Relaxed structures: Cmcm Pd3S(001) on Fm-3m Ir(110)

3 cells of Pd3S(001) on 6 of Ir(110), with [1-10] along [1-1-2]; the film is strained by +4.0% and +1.1% in the plane and −5.7% along its normal. The learned potential PET-MAD placed the film on the substrate, for up to three pairs of terminations. DFT then relaxed up to 6 Å on each side of the interface, with the rest of the substrate held and the rest of the film rigid, and the same atoms of each slab alone.

The interface (54 Ir, 36 Pd and 12 S atoms), relaxed in r2SCAN+rVV10:
102
Lattice="2.71 3.8326 0 -10.8402 7.6652 0 0 0 35.84" pbc="T T F"
Ir -5.415 3.831 6.765
Ir -2.705 3.831 6.765
Ir 0.005 3.831 6.765
Ir -10.835 7.664 6.765
Ir -8.125 7.664 6.765
Ir -5.415 7.664 6.765
Ir -1.351 1.916 7.963
Ir -6.771 5.748 7.963
Ir -4.061 5.748 7.963
Ir -1.351 5.748 7.963
Ir -9.481 9.581 7.963
Ir -6.771 9.581 7.963
Ir -5.418 3.832 9.362
Ir -2.708 3.832 9.362
Ir 0.002 3.832 9.362
Ir -10.838 7.665 9.362
Ir -8.128 7.665 9.362
Ir -5.418 7.665 9.362
Ir -1.355 1.916 10.742
Ir 1.355 1.916 10.742
Ir -6.775 5.748 10.742
Ir -4.065 5.748 10.742
Ir -1.355 5.748 10.742
Ir -6.775 9.581 10.742
Ir 0 0 12.062
Ir -5.42 3.833 12.062
Ir -2.71 3.833 12.062
Ir 0 3.833 12.062
Ir -8.13 7.665 12.062
Ir -5.42 7.665 12.062
Ir -1.356 1.916 13.416
Ir 1.35 1.909 13.418
Ir -4.059 5.746 13.413
Ir -6.775 5.752 13.413
Ir -1.348 5.753 13.416
Ir -6.781 9.579 13.413
Ir -5.411 3.835 14.775
Ir -2.703 3.839 14.811
Ir 0.003 3.831 14.788
Ir -8.143 7.656 14.789
Ir -5.426 7.665 14.77
Ir -8.134 11.49 14.808
Ir -1.36 1.929 16.115
Ir -6.789 5.736 16.132
Ir -4.054 5.76 16.126
Ir -9.482 9.567 16.125
Ir -6.786 9.563 16.12
Ir -1.349 5.766 16.155
Ir -5.429 3.841 17.411
Ir 0.003 3.857 17.43
Ir -5.406 7.65 17.418
Ir 2.688 3.8 17.504
Ir -2.67 3.885 17.5
Ir -8.112 7.627 17.466
Pd -1.416 2.013 18.849
Pd -6.772 9.48 18.801
Pd -6.741 5.69 18.936
Pd -4.03 5.775 18.936
Pd -9.495 9.528 18.961
S -2.182 4.496 19.709
Pd -1.513 6.752 19.67
S -0.192 0.2 19.81
Pd 0.092 4.007 20.279
Pd -8.301 7.433 20.429
S -5.394 6.363 20.661
Pd -5.763 8.526 21
Pd -2.059 2.956 21.438
Pd -5.875 4.303 21.447
Pd -8.096 10.005 21.395
S -7.66 8.041 22.715
S -1.203 1.48 22.974
Pd 0.663 3.128 23.008
Pd -1.017 5.285 22.993
S -2.944 6.503 23.038
Pd -5.479 6.71 23.117
Pd -3.778 4.333 23.183
Pd -10.017 8.024 23.158
Pd -8.243 5.914 23.394
Pd -1.743 3.072 24.517
Pd -3.55 8.182 24.517
Pd -8.067 9.46 24.517
Pd 0.315 1.778 25.997
Pd -4.202 3.055 25.997
S 2.192 3.447 25.988
Pd 0.182 4.604 25.996
S -2.324 4.725 25.988
Pd -4.335 5.881 25.996
S -6.841 6.003 25.988
Pd -8.852 7.159 25.996
Pd -6.008 8.166 25.997
Pd -1.755 3.117 27.506
Pd -3.562 8.227 27.506
Pd -8.078 9.505 27.506
Pd 0.689 3.272 28.748
Pd -3.828 4.55 28.748
Pd -1.042 5.535 28.741
Pd -5.558 6.812 28.741
Pd -10.075 8.09 28.741
Pd -5.635 9.66 28.748
S -1.204 1.568 29.112
S -3.011 6.678 29.112
S -7.528 7.956 29.112

The strained slab of Cmcm Pd3S(001) alone (36 Pd and 12 S atoms), relaxed in r2SCAN+rVV10:
48
Lattice="2.71 3.8326 0 -10.8402 7.6652 0 0 0 24" pbc="T T F"
Pd -5.527 6.45 6.705
Pd -7.714 8.152 6.951
S -4.261 8.435 7.036
Pd -0.493 2.675 7.381
S -9.039 9.982 7.471
S -2.459 3.918 7.607
Pd -10.187 7.895 8.079
Pd -5.827 9.617 8.09
Pd -1.303 5.941 8.275
Pd -4.099 5.102 8.577
Pd 0.881 4.386 8.966
Pd -6.433 7.089 9.12
Pd -3.62 7.679 9.116
Pd -8.204 9.434 9.572
Pd -1.726 3.276 9.695
S -1.139 1.393 11.035
S -2.847 6.67 11.033
Pd -5.546 9.364 10.953
S -7.537 7.745 11.053
Pd -9.987 7.82 11.055
Pd -3.735 4.476 11.231
Pd -0.894 5.443 11.164
Pd 0.728 2.991 11.32
Pd -5.466 6.641 11.513
Pd -1.687 3.023 12.629
Pd -3.494 8.133 12.629
Pd -8.011 9.411 12.629
Pd 0.372 1.729 14.11
Pd -4.145 3.007 14.11
S 2.249 3.399 14.101
Pd 0.238 4.555 14.108
S -2.268 4.676 14.101
Pd -4.279 5.833 14.108
S -6.785 5.954 14.101
Pd -8.795 7.11 14.108
Pd -5.952 8.117 14.11
Pd -1.699 3.068 15.619
Pd -3.505 8.178 15.619
Pd -8.022 9.456 15.619
Pd 0.745 3.223 16.86
Pd -3.772 4.501 16.86
Pd -0.985 5.486 16.853
Pd -5.502 6.764 16.853
Pd -10.019 8.041 16.853
Pd -5.578 9.611 16.86
S -1.148 1.52 17.225
S -2.955 6.63 17.225
S -7.471 7.907 17.225

The interface (54 Ir, 36 Pd and 12 S atoms), relaxed in r2SCAN+rVV10:
102
Lattice="2.71 3.8326 0 -10.8402 7.6652 0 0 0 35.84" pbc="T T F"
Ir -5.415 3.831 6.516
Ir -2.705 3.831 6.516
Ir 0.005 3.831 6.516
Ir -10.835 7.664 6.516
Ir -8.125 7.664 6.516
Ir -5.415 7.664 6.516
Ir -1.351 1.916 7.715
Ir -6.771 5.748 7.715
Ir -4.061 5.748 7.715
Ir -1.351 5.748 7.715
Ir -9.481 9.581 7.715
Ir -6.771 9.581 7.715
Ir -5.418 3.832 9.113
Ir -2.708 3.832 9.113
Ir 0.002 3.832 9.113
Ir -10.838 7.665 9.113
Ir -8.128 7.665 9.113
Ir -5.418 7.665 9.113
Ir -1.355 1.916 10.493
Ir 1.355 1.916 10.493
Ir -6.775 5.748 10.493
Ir -4.065 5.748 10.493
Ir -1.355 5.748 10.493
Ir -6.775 9.581 10.493
Ir 0 0 11.813
Ir -5.42 3.833 11.813
Ir -2.71 3.833 11.813
Ir 0 3.833 11.813
Ir -8.13 7.665 11.813
Ir -5.42 7.665 11.813
Ir -1.357 1.918 13.163
Ir 1.353 1.916 13.156
Ir -4.059 5.749 13.16
Ir -6.774 5.753 13.153
Ir -1.354 5.751 13.163
Ir -6.784 9.577 13.155
Ir -5.416 3.837 14.541
Ir 0.006 3.847 14.543
Ir -8.133 7.652 14.547
Ir -5.427 7.664 14.527
Ir -2.712 3.836 14.566
Ir 2.7 3.832 14.552
Ir -1.347 1.925 15.852
Ir -6.753 5.755 15.851
Ir -4.06 5.775 15.877
Ir -1.352 5.771 15.891
Ir -9.481 9.54 15.883
Ir -6.81 9.565 15.868
Ir -0.031 3.819 17.193
Ir -5.448 3.866 17.185
Ir -8.162 7.567 17.195
Ir -5.426 7.724 17.203
Ir -8.115 11.459 17.195
Ir -2.658 3.892 17.266
Pd -1.313 1.956 18.631
S -5.317 9.441 18.761
S 1.37 3.497 19.021
S -4.088 4.113 19.009
Pd -5.683 5.858 19.133
Pd -2.862 6.082 19.38
Pd -9.749 7.051 19.605
Pd -7.186 8.125 19.576
Pd -0.705 4.342 19.785
Pd -4.616 8.03 20.581
Pd -9.367 9.537 20.584
Pd -2.974 3.076 20.671
S -8.678 7.807 22.031
S 0.366 5.186 22.118
Pd -2.176 5.333 22.145
Pd -6.658 6.57 22.061
Pd -6.756 9.415 22.108
Pd -0.495 3.015 22.244
Pd 2.399 4.018 22.175
Pd -5 4.289 22.213
S -4.204 6.455 22.16
Pd -2.939 3.011 23.626
Pd -4.746 8.121 23.626
Pd -9.262 9.399 23.626
Pd -0.871 1.702 25.089
S 0.997 3.378 25.115
Pd -1.016 4.524 25.087
S -3.52 4.655 25.115
Pd -5.532 5.802 25.087
S -8.037 5.933 25.115
Pd -2.678 6.813 25.089
Pd -7.194 8.09 25.089
Pd -7.339 10.912 25.087
Pd -2.936 3.004 26.59
Pd -4.743 8.114 26.59
Pd -9.26 9.392 26.59
Pd -0.365 0.278 28.016
Pd -0.514 3.099 28.017
Pd -5.031 4.377 28.017
Pd -2.172 5.388 28.016
Pd -6.689 6.666 28.016
Pd -6.838 9.487 28.017
S 0.344 5.219 28.204
S -4.173 6.497 28.204
S -8.689 7.774 28.204
Pd -2.995 3.168 29.397
Pd -4.801 8.278 29.397
Pd -9.318 9.555 29.397

The strained slab of Cmcm Pd3S(001) alone (36 Pd and 12 S atoms), relaxed in r2SCAN+rVV10:
48
Lattice="2.71 3.8326 0 -10.8402 7.6652 0 0 0 24" pbc="T T F"
S 1.041 3.107 6.745
S -3.476 4.384 6.745
S -7.989 5.663 6.745
Pd -0.864 1.393 7.197
Pd -0.915 4.256 7.187
Pd -5.433 5.535 7.185
Pd -2.671 6.503 7.196
Pd -7.186 7.782 7.196
Pd -7.236 10.644 7.188
Pd -2.933 2.867 8.403
Pd -4.739 7.977 8.403
Pd -9.256 9.255 8.403
Pd -0.474 2.934 9.878
Pd 2.36 3.925 9.876
Pd -4.991 4.211 9.878
Pd -2.157 5.202 9.876
Pd -6.673 6.48 9.876
Pd -6.797 9.322 9.878
S 0.356 5.133 9.965
S -4.161 6.41 9.965
S -8.678 7.688 9.965
Pd -2.964 2.964 11.416
Pd -4.771 8.074 11.416
Pd -9.287 9.352 11.416
Pd -0.896 1.655 12.879
S 0.972 3.331 12.905
Pd -1.04 4.477 12.878
S -3.545 4.608 12.905
Pd -5.557 5.755 12.878
S -8.061 5.886 12.905
Pd -2.703 6.765 12.879
Pd -7.219 8.043 12.879
Pd -7.364 10.865 12.878
Pd -2.961 2.957 14.38
Pd -4.768 8.067 14.38
Pd -9.284 9.344 14.38
Pd -0.539 3.052 15.807
Pd 2.32 4.063 15.806
Pd -5.056 4.33 15.807
Pd -2.197 5.341 15.806
Pd -6.714 6.619 15.806
Pd -6.862 9.44 15.807
S 0.319 5.172 15.994
S -4.198 6.449 15.994
S -8.714 7.727 15.994
Pd -3.019 3.12 17.187
Pd -4.826 8.231 17.187
Pd -9.343 9.508 17.187
